Relaxed structures from a DFT study of a Si dangling bond (backed by three O) near the interface of SiO2 on Si(001) (model 2)

They can include metastable forms and reference structures, such as a clean host or a free molecule. Learned potentials proposed many of the starting structures, and made any amorphous part.

A reaction's end (H8O84Si167), relaxed in r2SCAN:
259
Lattice="12.1738 0 0 0 12.1738 0 0.0833 -0.0539 29.9199" pbc="T T T"
H 12.123 8.182 0.061
Si 9.069 6.957 0.22
Si 7.021 10.745 0.545
Si 4.1 5.245 0.668
O 7.847 7.933 0.674
Si 0.927 0.406 0.818
O 8.608 5.575 0.928
H 3.5 1.229 1.143
Si 10.057 3.012 1.102
O 3.849 6.796 1.055
Si 11.165 7.759 1.098
O 2.038 11.421 1.141
Si 4.886 1.756 1.232
Si 0.021 4.097 1.222
Si 10.905 11.643 1.267
Si 7.309 8.843 1.948
O 2.981 9.099 1.883
Si 6.138 0.053 2.213
Si 8.731 4.595 2.236
Si 1.129 2.334 2.298
Si 4.73 3.76 2.373
Si 3.534 7.649 2.412
Si 9.916 1.15 2.487
Si 12.053 6.068 2.466
Si 10.99 9.655 2.471
Si 2.508 10.563 2.453
Si 6.734 4.273 3.533
Si 5.582 7.998 3.505
Si 7.922 0.661 3.635
Si 9.027 9.189 3.623
Si 4.347 11.494 3.615
Si 2.95 3.005 3.682
Si 1.793 6.675 3.705
Si 10.271 5.461 3.823
Si 0.634 10.223 3.83
Si 11.644 1.812 3.877
Si 6.125 6.125 4.895
Si 3.674 1.162 4.974
Si 7.305 2.478 4.989
Si 9.636 7.351 5.045
Si 4.935 9.711 5.014
Si 8.488 10.995 5.017
Si 2.388 4.838 5.052
Si 0.047 12.106 5.129
Si 10.969 3.657 5.158
Si 1.22 8.429 5.168
Si 5.485 1.829 6.347
Si 4.289 5.477 6.307
Si 1.893 0.562 6.417
Si 9.11 3.033 6.423
Si 7.853 6.701 6.402
Si 11.499 7.887 6.431
Si 3.102 9.091 6.402
Si 6.701 10.357 6.402
Si 10.333 11.539 6.401
Si 0.614 4.27 6.486
Si 6.095 0.011 7.734
Si 4.881 3.657 7.714
Si 3.679 7.268 7.743
Si 9.739 1.192 7.758
Si 1.25 2.397 7.768
Si 8.499 4.872 7.762
Si 12.141 6.089 7.816
Si 7.278 8.529 7.764
Si 10.937 9.727 7.777
Si 2.484 10.918 7.771
Si 7.922 0.581 9.106
Si 11.585 1.776 9.114
Si 3.067 3.035 9.112
Si 6.688 4.247 9.122
Si 1.833 6.713 9.117
Si 5.464 7.913 9.127
Si 9.108 9.116 9.12
Si 0.622 10.33 9.108
Si 4.293 11.57 9.116
Si 10.318 5.459 9.151
Si 3.669 1.201 10.487
Si 7.292 2.386 10.46
Si 10.945 3.597 10.458
Si 2.442 4.872 10.451
Si 6.101 6.097 10.472
Si 9.727 7.315 10.486
Si 1.227 8.534 10.501
Si 4.872 9.754 10.483
Si 8.529 10.942 10.484
Si 12.199 12.13 10.503
Si 9.12 2.957 11.807
Si 0.603 4.248 11.783
Si 4.274 5.481 11.808
Si 7.912 6.727 11.848
Si 11.547 7.935 11.847
Si 6.699 10.361 11.833
Si 1.861 0.562 11.87
Si 5.488 1.787 11.859
Si 3.046 9.188 11.858
Si 10.369 11.496 11.86
Si 1.25 2.438 13.131
Si 8.505 4.821 13.086
Si 12.127 6.068 13.124
Si 3.691 7.337 13.13
Si 9.719 1.127 13.196
Si 4.907 3.655 13.162
Si 7.355 8.598 13.215
Si 10.985 9.716 13.316
Si 2.433 10.943 13.346
Si 6.035 12.118 13.251
Si 11.6 1.788 14.441
Si 1.806 6.743 14.369
Si 3.087 3.036 14.485
Si 6.742 4.261 14.516
Si 10.277 5.422 14.459
Si 5.519 7.957 14.501
Si 7.879 0.498 14.573
Si 9.144 9.158 14.698
Si 4.272 11.499 14.745
Si 0.601 10.341 14.762
Si 2.559 4.986 15.667
Si 7.405 2.422 15.815
Si 10.976 3.593 15.768
Si 6.359 6.199 15.802
Si 3.671 1.286 15.95
Si 9.409 7.106 15.867
Si 12.149 0.139 16.011
Si 1.16 8.345 15.973
Si 4.858 9.563 16.11
Si 8.495 10.977 16.146
O 7.873 6.648 16.426
Si 0.632 4.472 16.918
Si 4.234 6.036 17.015
Si 11.494 7.269 17.13
Si 10.099 0.277 17.243
Si 5.58 1.983 17.174
Si 9.337 2.601 17.161
Si 1.801 0.894 17.331
Si 3.21 8.216 17.294
Si 6.754 9.946 17.524
O 12.14 5.833 17.58
O 5.389 3.353 18.035
O 5.997 0.846 18.249
H 2.177 11.935 18.215
Si 1.504 2.997 18.471
O 11.343 8.032 18.549
O 9.052 3.378 18.603
Si 4.318 4.394 18.664
O 2.986 8.503 18.904
O 2.958 3.561 18.967
Si 6.025 11.592 18.993
O 9.922 10.143 19.128
Si 7.279 8.39 19.347
O 8.832 7.84 19.427
Si 10.494 11.636 19.39
O 6.25 7.122 19.497
Si 10.245 8.629 19.547
O 4.547 11.323 19.613
O 0.556 3.014 19.781
O 12.068 11.652 19.838
O 4.904 4.914 20.078
Si 8.904 3.206 20.211
O 7.082 11.685 20.219
O 7.927 1.962 20.524
Si 2.934 8.303 20.514
Si 5.385 6.346 20.648
H 7.058 9.208 20.56
O 9.655 0.024 20.662
O 2.345 -0.013 20.773
O 10.363 2.906 20.821
Si 8.125 0.438 21.022
O 8.26 4.486 20.977
O 4.06 7.226 20.994
O 1.433 7.906 20.971
O 10.965 8.675 20.984
Si 3.672 11.239 20.965
Si 11.93 2.778 21.148
Si 0.768 12.093 21.143
O 3.261 9.706 21.229
O 0.218 1.33 21.69
Si 12.18 7.918 21.743
O 11.687 6.384 21.834
O 6.322 5.985 21.931
O 4.561 11.713 22.22
O 0.097 3.848 22.294
Si 7.351 4.775 22.303
O 0.638 11.001 22.303
H 7.887 0.28 22.456
O 6.591 3.405 22.742
H 10.257 1.079 22.913
H 9.988 1.756 23.032
Si 11.999 5.282 22.961
O 0.087 8.654 23.195
O 8.257 5.201 23.584
Si 12.21 10.233 23.573
O 4.96 1.575 23.741
O 1.151 5.781 23.718
Si 4.596 0.008 23.76
O 10.711 10.808 23.822
O 10.818 5.273 24.045
Si 6.113 2.634 24.087
O 3.14 11.916 24.416
Si 9.419 4.79 24.644
O 5.706 11.401 24.621
O 7.326 1.835 24.822
O 9.53 3.182 24.826
O 8.201 10.638 24.765
O 0.961 10.503 24.88
O 3.25 5.23 25.008
O 5.636 6.343 24.975
O 6.31 8.881 24.953
O 5.493 3.736 25.082
Si 9.712 11.097 25.067
Si 1.664 5.402 25.188
Si 6.721 10.393 25.345
O 9.631 0.522 25.369
Si 8.798 1.91 25.504
Si 4.754 5.093 25.504
Si 2.388 10.982 25.492
O 0.996 3.971 25.604
Si 6.046 7.607 25.893
O 3.312 9.709 25.878
O 9.194 5.505 26.079
O 1.287 6.615 26.2
O 10.288 10.135 26.23
O 2.924 2.449 26.576
O 0.458 1.552 26.809
Si 1.386 2.906 26.769
O 7.374 7.283 26.755
O 4.84 7.9 26.928
O 2.154 11.752 26.892
O 6.67 10.542 26.977
O 8.667 2.24 27.077
O 4.727 5.143 27.122
H 3.633 2.66 27.192
Si 8.275 6.056 27.289
Si 3.724 9 27.284
O 12.015 8.492 27.503
Si 1.093 7.427 27.591
Si 11.122 9.861 27.576
Si 0.897 0.226 27.667
O 7.307 4.839 27.77
O 11.995 11.206 27.832
O 2.419 8.304 27.932
O 5.463 2.915 28.092
O 1.132 3.69 28.145
Si 5.778 4.512 28.161
O 5.511 0.296 28.271
O 4.417 10.056 28.314
Si 5.833 10.867 28.356
O 9.273 0.154 28.513
O 9.161 6.61 28.531
Si 8.846 1.716 28.578
O 0.924 6.276 28.737
O 10.004 9.784 28.773
Si 5.857 1.67 29.066
O 1.258 0.737 29.166
Si 1.308 4.782 29.3
O 7.445 1.797 29.378
O 9.864 2.651 29.413
O 5.489 5.129 29.618
Si 9.388 11.09 29.595
O 2.881 4.708 29.749

A reaction's end (H8O84Si167), relaxed in HSE06:
259
Lattice="12.1738 0 0 0 12.1738 0 0.0833 -0.0539 29.9199" pbc="T T T"
H 12.098 8.159 0.072
Si 9.046 6.94 0.231
Si 7.028 10.743 0.556
Si 4.106 5.252 0.685
O 7.835 7.922 0.692
Si 0.932 0.403 0.839
O 8.596 5.568 0.956
Si 10.051 3.006 1.112
O 3.892 6.8 1.089
Si 11.144 7.745 1.112
H 3.525 1.225 1.172
Si 4.913 1.753 1.248
Si 0.011 4.095 1.238
O 2.044 11.426 1.172
Si 10.911 11.636 1.285
O 2.987 9.098 1.907
Si 7.31 8.842 1.962
Si 6.153 0.047 2.231
Si 1.129 2.335 2.308
Si 8.734 4.587 2.258
Si 4.741 3.757 2.383
Si 3.544 7.652 2.435
Si 9.922 1.146 2.5
Si 12.045 6.065 2.483
Si 10.991 9.646 2.485
Si 2.514 10.56 2.474
Si 5.588 8.005 3.528
Si 6.737 4.269 3.553
Si 9.029 9.187 3.636
Si 4.357 11.493 3.628
Si 7.931 0.658 3.651
Si 2.956 3.003 3.686
Si 1.793 6.674 3.713
Si 10.271 5.456 3.841
Si 0.635 10.216 3.842
Si 11.648 1.812 3.886
Si 6.13 6.125 4.907
Si 3.679 1.162 4.98
Si 7.308 2.474 5.002
Si 4.94 9.715 5.032
Si 8.492 10.992 5.03
Si 2.391 4.835 5.056
Si 9.636 7.349 5.056
Si 0.048 12.103 5.136
Si 10.973 3.652 5.17
Si 1.222 8.425 5.179
Si 4.29 5.476 6.311
Si 1.896 0.56 6.42
Si 5.486 1.827 6.356
Si 9.112 3.03 6.433
Si 7.855 6.701 6.413
Si 11.5 7.884 6.439
Si 3.103 9.091 6.411
Si 6.706 10.359 6.415
Si 10.337 11.536 6.409
Si 0.619 4.268 6.492
Si 6.096 0.011 7.743
Si 4.883 3.657 7.717
Si 3.681 7.267 7.747
Si 9.741 1.19 7.764
Si 1.253 2.395 7.771
Si 8.502 4.87 7.768
Si 12.143 6.086 7.82
Si 7.279 8.528 7.773
Si 10.939 9.725 7.784
Si 2.483 10.918 7.775
Si 7.923 0.581 9.11
Si 11.588 1.774 9.115
Si 3.07 3.034 9.114
Si 6.689 4.246 9.124
Si 1.834 6.712 9.12
Si 5.465 7.914 9.132
Si 9.11 9.116 9.125
Si 0.623 10.329 9.112
Si 4.293 11.569 9.119
Si 10.32 5.457 9.154
Si 3.67 1.201 10.488
Si 7.291 2.385 10.46
Si 10.947 3.594 10.457
Si 2.444 4.871 10.451
Si 6.102 6.096 10.471
Si 9.728 7.314 10.487
Si 1.228 8.533 10.502
Si 4.871 9.755 10.485
Si 8.529 10.943 10.486
Si 12.197 12.13 10.505
Si 9.121 2.954 11.803
Si 0.603 4.247 11.777
Si 4.276 5.48 11.807
Si 7.912 6.727 11.845
Si 11.547 7.936 11.846
Si 6.697 10.367 11.832
Si 1.861 0.562 11.866
Si 5.488 1.787 11.859
Si 3.046 9.185 11.858
Si 10.367 11.499 11.861
Si 1.25 2.438 13.124
Si 8.504 4.817 13.076
Si 12.125 6.066 13.116
Si 3.691 7.334 13.127
Si 9.713 1.129 13.197
Si 4.908 3.654 13.161
Si 7.354 8.601 13.205
Si 10.984 9.72 13.313
Si 2.433 10.942 13.338
Si 6.035 12.122 13.254
Si 11.6 1.79 14.431
Si 10.274 5.417 14.445
Si 1.804 6.737 14.358
Si 3.085 3.035 14.477
Si 6.747 4.259 14.51
Si 5.521 7.959 14.493
Si 7.875 0.51 14.582
Si 9.136 9.165 14.686
Si 4.268 11.496 14.737
Si 0.604 10.344 14.754
Si 2.548 4.98 15.662
Si 7.402 2.433 15.833
Si 10.973 3.591 15.758
Si 6.362 6.2 15.786
Si 9.404 7.107 15.839
Si 3.665 1.283 15.939
Si 12.155 0.145 15.998
Si 1.162 8.342 15.953
Si 4.862 9.564 16.099
Si 8.49 10.98 16.142
O 7.874 6.65 16.403
Si 0.615 4.48 16.918
Si 4.231 6.032 16.99
Si 11.486 7.279 17.097
Si 10.107 0.272 17.223
Si 5.563 1.984 17.173
Si 9.351 2.595 17.165
Si 1.794 0.923 17.325
Si 3.214 8.212 17.266
Si 6.746 9.962 17.527
O 12.119 5.845 17.556
O 5.32 3.339 18.037
O 6.003 0.848 18.237
H 2.164 11.974 18.221
Si 1.467 3.014 18.487
O 11.331 8.06 18.503
O 9.126 3.357 18.625
Si 4.279 4.407 18.662
O 3.001 8.494 18.875
O 2.902 3.614 18.994
Si 6.019 11.612 19.006
O 9.946 10.162 19.141
Si 7.284 8.404 19.339
O 8.837 7.867 19.415
Si 10.505 11.658 19.382
O 6.266 7.131 19.491
Si 10.257 8.641 19.53
O 4.538 11.372 19.625
O 0.501 2.959 19.785
O 12.071 11.704 19.845
O 4.885 4.941 20.06
Si 8.913 3.203 20.227
O 7.07 11.701 20.238
O 7.908 1.975 20.502
Si 2.947 8.312 20.484
H 7.056 9.228 20.546
O 9.651 0.058 20.633
Si 5.392 6.359 20.634
O 2.335 0.018 20.801
O 10.332 2.884 20.92
O 1.454 7.892 20.938
Si 8.128 0.46 21.012
O 8.259 4.488 20.969
O 4.084 7.259 20.982
O 10.993 8.653 20.956
Si 3.658 11.261 20.969
Si 11.912 2.767 21.184
O 3.244 9.724 21.188
Si 0.758 12.114 21.167
Si 12.21 7.906 21.716
O 0.191 1.329 21.755
O 11.719 6.376 21.818
O 6.319 5.98 21.915
O 4.545 11.696 22.237
O 0.116 3.858 22.293
Si 7.347 4.774 22.292
O 0.631 10.995 22.295
H 7.946 0.326 22.458
O 6.585 3.406 22.733
H 8.926 8.29 22.714
Si 12.002 5.287 22.96
H 8.248 8.172 22.999
O 0.125 8.64 23.165
O 8.243 5.197 23.578
Si 12.222 10.211 23.56
O 4.982 1.559 23.74
O 1.14 5.778 23.74
Si 4.604 -0.002 23.772
O 10.71 10.736 23.808
O 10.803 5.299 24.023
Si 6.113 2.642 24.08
O 3.156 11.917 24.442
Si 9.416 4.789 24.623
O 5.717 11.386 24.623
O 7.334 1.872 24.831
O 9.554 3.18 24.761
O 8.206 10.636 24.802
O 0.974 10.495 24.861
O 3.224 5.225 25.034
O 5.597 6.354 24.965
O 6.324 8.873 24.977
Si 9.725 11.095 25.04
O 5.468 3.743 25.055
O 9.658 0.538 25.227
Si 1.641 5.403 25.211
Si 6.724 10.387 25.367
Si 8.833 1.915 25.453
Si 4.735 5.093 25.497
Si 2.384 10.983 25.5
O 0.968 3.982 25.64
Si 6.032 7.595 25.901
O 3.3 9.715 25.905
O 9.178 5.469 26.077
O 1.265 6.622 26.213
O 10.31 10.192 26.243
O 2.901 2.449 26.566
Si 1.373 2.912 26.793
O 7.353 7.234 26.754
O 0.441 1.564 26.856
O 4.833 7.902 26.936
O 2.13 11.763 26.887
O 8.764 2.207 27.037
O 6.652 10.543 26.994
O 4.736 5.14 27.113
H 3.615 2.629 27.184
Si 8.261 6.016 27.292
Si 3.717 8.995 27.301
O 12.011 8.507 27.514
Si 1.08 7.432 27.602
Si 11.123 9.879 27.59
Si 0.894 0.232 27.693
O 7.298 4.797 27.774
O 2.413 8.294 27.942
O 12.002 11.21 27.875
O 5.417 2.904 28.101
O 1.162 3.695 28.173
Si 5.763 4.494 28.16
O 5.479 0.281 28.297
O 4.415 10.037 28.339
Si 5.822 10.859 28.377
O 9.286 0.154 28.533
O 9.129 6.578 28.544
Si 8.865 1.714 28.555
O 0.906 6.28 28.745
O 10.002 9.79 28.778
Si 5.847 1.662 29.062
O 1.27 0.729 29.189
O 7.44 1.801 29.304
Si 1.3 4.796 29.322
O 9.85 2.651 29.425
O 5.472 5.117 29.611
Si 9.393 11.091 29.609
O 2.86 4.745 29.801

A reaction's end (H8O84Si167), relaxed in HSE06:
259
Lattice="12.1738 0 0 0 12.1738 0 0.0833 -0.0539 29.9199" pbc="T T T"
H 12.1 8.158 0.071
Si 9.048 6.938 0.232
Si 7.032 10.74 0.556
Si 4.108 5.249 0.686
O 7.836 7.919 0.693
Si 0.934 0.402 0.839
O 8.599 5.565 0.955
Si 10.055 3.005 1.114
O 3.893 6.798 1.089
Si 11.145 7.744 1.112
H 3.528 1.222 1.169
Si 4.916 1.75 1.245
Si 0.013 4.095 1.239
O 2.046 11.425 1.171
Si 10.913 11.635 1.286
O 2.988 9.097 1.906
Si 7.313 8.84 1.962
Si 6.155 0.045 2.23
Si 1.131 2.334 2.308
Si 8.736 4.585 2.258
Si 4.743 3.754 2.382
Si 3.546 7.651 2.434
Si 9.924 1.144 2.501
Si 12.047 6.064 2.483
Si 10.993 9.645 2.485
Si 2.516 10.559 2.473
Si 5.589 8.005 3.527
Si 6.739 4.268 3.552
Si 9.03 9.186 3.636
Si 4.358 11.492 3.627
Si 7.932 0.657 3.651
Si 2.958 3.002 3.685
Si 1.794 6.674 3.713
Si 10.272 5.456 3.841
Si 0.637 10.216 3.841
Si 11.65 1.811 3.887
Si 6.131 6.125 4.906
Si 3.68 1.161 4.98
Si 7.309 2.474 5.002
Si 4.941 9.715 5.032
Si 8.493 10.991 5.029
Si 2.392 4.835 5.055
Si 9.637 7.349 5.056
Si 0.05 12.103 5.136
Si 10.974 3.652 5.169
Si 1.224 8.425 5.179
Si 4.291 5.477 6.311
Si 1.897 0.561 6.419
Si 5.487 1.827 6.355
Si 9.114 3.03 6.432
Si 7.856 6.701 6.412
Si 11.501 7.884 6.439
Si 3.104 9.091 6.41
Si 6.707 10.359 6.414
Si 10.338 11.536 6.409
Si 0.62 4.269 6.491
Si 6.097 0.011 7.742
Si 4.883 3.658 7.717
Si 3.682 7.268 7.746
Si 9.742 1.19 7.763
Si 1.254 2.396 7.77
Si 8.502 4.87 7.767
Si 12.144 6.087 7.82
Si 7.28 8.528 7.772
Si 10.94 9.726 7.783
Si 2.485 10.918 7.775
Si 7.924 0.582 9.108
Si 11.588 1.775 9.114
Si 3.071 3.036 9.113
Si 6.689 4.247 9.123
Si 1.835 6.713 9.119
Si 5.465 7.915 9.13
Si 9.11 9.117 9.123
Si 0.623 10.331 9.112
Si 4.293 11.571 9.118
Si 10.32 5.459 9.153
Si 3.671 1.203 10.487
Si 7.291 2.387 10.459
Si 10.947 3.596 10.456
Si 2.445 4.873 10.45
Si 6.102 6.098 10.47
Si 9.728 7.315 10.486
Si 1.228 8.534 10.501
Si 4.872 9.756 10.484
Si 8.529 10.944 10.484
Si 12.198 12.132 10.504
Si 9.121 2.956 11.802
Si 0.603 4.249 11.775
Si 4.277 5.482 11.806
Si 7.912 6.729 11.844
Si 11.547 7.939 11.845
Si 6.697 10.37 11.83
Si 1.862 0.564 11.865
Si 5.488 1.789 11.858
Si 3.046 9.187 11.856
Si 10.367 11.501 11.86
Si 1.249 2.441 13.122
Si 8.502 4.819 13.075
Si 12.124 6.068 13.114
Si 3.692 7.336 13.126
Si 9.714 1.131 13.196
Si 4.908 3.657 13.16
Si 7.354 8.604 13.203
Si 10.984 9.722 13.311
Si 2.433 10.944 13.336
Si 6.036 12.124 13.253
Si 11.6 1.792 14.43
Si 10.272 5.42 14.443
Si 1.803 6.741 14.355
Si 3.083 3.038 14.474
Si 6.747 4.26 14.51
Si 5.521 7.963 14.491
Si 7.876 0.512 14.582
Si 9.136 9.168 14.684
Si 4.268 11.498 14.736
Si 0.604 10.348 14.752
Si 2.545 4.983 15.659
Si 7.401 2.433 15.835
Si 10.968 3.594 15.755
Si 6.362 6.204 15.781
Si 9.403 7.112 15.837
Si 3.664 1.286 15.934
Si 12.156 0.148 15.996
Si 1.162 8.347 15.951
Si 4.863 9.567 16.1
Si 8.491 10.983 16.141
O 7.873 6.654 16.402
Si 0.609 4.486 16.912
Si 4.231 6.039 16.982
Si 11.485 7.287 17.095
Si 10.109 0.273 17.223
Si 5.558 1.986 17.171
Si 9.351 2.596 17.166
Si 1.795 0.93 17.323
Si 3.213 8.216 17.264
Si 6.748 9.967 17.528
O 12.115 5.851 17.553
O 5.313 3.346 18.025
O 5.989 0.85 18.239
H 2.166 11.986 18.224
Si 1.462 3.024 18.48
O 11.333 8.068 18.501
O 9.126 3.356 18.627
Si 4.278 4.418 18.652
O 2.997 8.489 18.875
O 2.892 3.64 18.981
Si 6.017 11.613 19.008
O 9.943 10.164 19.148
Si 7.291 8.412 19.342
O 8.841 7.864 19.411
Si 10.508 11.659 19.382
O 6.266 7.146 19.497
Si 10.258 8.641 19.532
O 4.543 11.353 19.632
O 0.503 2.962 19.784
O 12.074 11.701 19.844
O 4.891 4.952 20.047
Si 8.915 3.205 20.229
O 7.073 11.708 20.236
O 7.908 1.979 20.509
Si 2.94 8.306 20.483
O 9.656 0.065 20.631
Si 5.392 6.365 20.634
H 7.079 9.235 20.553
O 2.34 0.014 20.804
H 4.176 2.122 20.811
H 4.903 2.199 20.946
O 10.335 2.886 20.921
O 1.448 7.881 20.934
Si 8.132 0.462 21.012
O 8.26 4.491 20.972
O 4.08 7.258 20.984
O 10.989 8.648 20.959
Si 3.66 11.251 20.975
Si 11.915 2.768 21.182
O 3.231 9.718 21.189
Si 0.762 12.111 21.166
O 0.195 1.328 21.75
Si 12.206 7.901 21.717
O 11.713 6.372 21.823
O 6.319 5.98 21.914
O 4.547 11.668 22.249
O 0.12 3.855 22.294
Si 7.352 4.78 22.296
O 0.632 10.994 22.295
H 7.95 0.323 22.458
O 6.597 3.41 22.747
Si 12.006 5.283 22.963
O 0.129 8.637 23.165
O 8.254 5.213 23.575
Si 12.226 10.208 23.559
O 4.993 1.549 23.739
O 1.145 5.776 23.739
Si 4.611 -0.011 23.778
O 10.714 10.733 23.808
O 10.811 5.293 24.031
Si 6.117 2.636 24.088
O 3.162 11.919 24.45
Si 9.419 4.788 24.624
O 5.723 11.38 24.631
O 7.334 1.866 24.841
O 9.549 3.178 24.754
O 8.212 10.622 24.795
O 0.978 10.494 24.86
O 3.226 5.223 25.035
O 5.603 6.344 24.965
O 6.328 8.866 24.974
Si 9.729 11.09 25.038
O 5.464 3.734 25.062
O 9.657 0.533 25.226
Si 1.644 5.402 25.212
Si 6.732 10.377 25.366
Si 8.836 1.913 25.454
Si 4.737 5.088 25.5
Si 2.386 10.981 25.502
O 0.971 3.979 25.64
Si 6.036 7.588 25.897
O 3.302 9.712 25.905
O 9.181 5.463 26.079
O 1.267 6.62 26.213
O 10.313 10.189 26.243
O 2.904 2.447 26.57
Si 1.375 2.91 26.794
O 7.356 7.23 26.754
O 0.444 1.562 26.855
O 4.835 7.896 26.93
O 2.132 11.758 26.89
O 8.777 2.208 27.038
O 6.665 10.534 26.994
O 4.738 5.138 27.115
H 3.617 2.63 27.187
Si 8.263 6.012 27.294
Si 3.723 8.991 27.298
O 12.015 8.506 27.515
Si 1.083 7.43 27.603
Si 11.126 9.877 27.591
Si 0.896 0.23 27.694
O 7.3 4.793 27.775
O 2.419 8.291 27.942
O 12.003 11.209 27.876
O 5.418 2.901 28.101
O 1.161 3.693 28.173
Si 5.765 4.49 28.161
O 5.49 0.276 28.293
O 4.423 10.032 28.335
Si 5.831 10.854 28.374
O 9.289 0.152 28.533
O 9.131 6.576 28.545
Si 8.871 1.714 28.556
O 0.909 6.279 28.745
O 10.004 9.788 28.779
Si 5.852 1.658 29.059
O 1.271 0.729 29.19
O 7.445 1.803 29.301
Si 1.302 4.794 29.322
O 9.855 2.65 29.427
O 5.475 5.113 29.613
Si 9.396 11.089 29.61
O 2.862 4.742 29.8
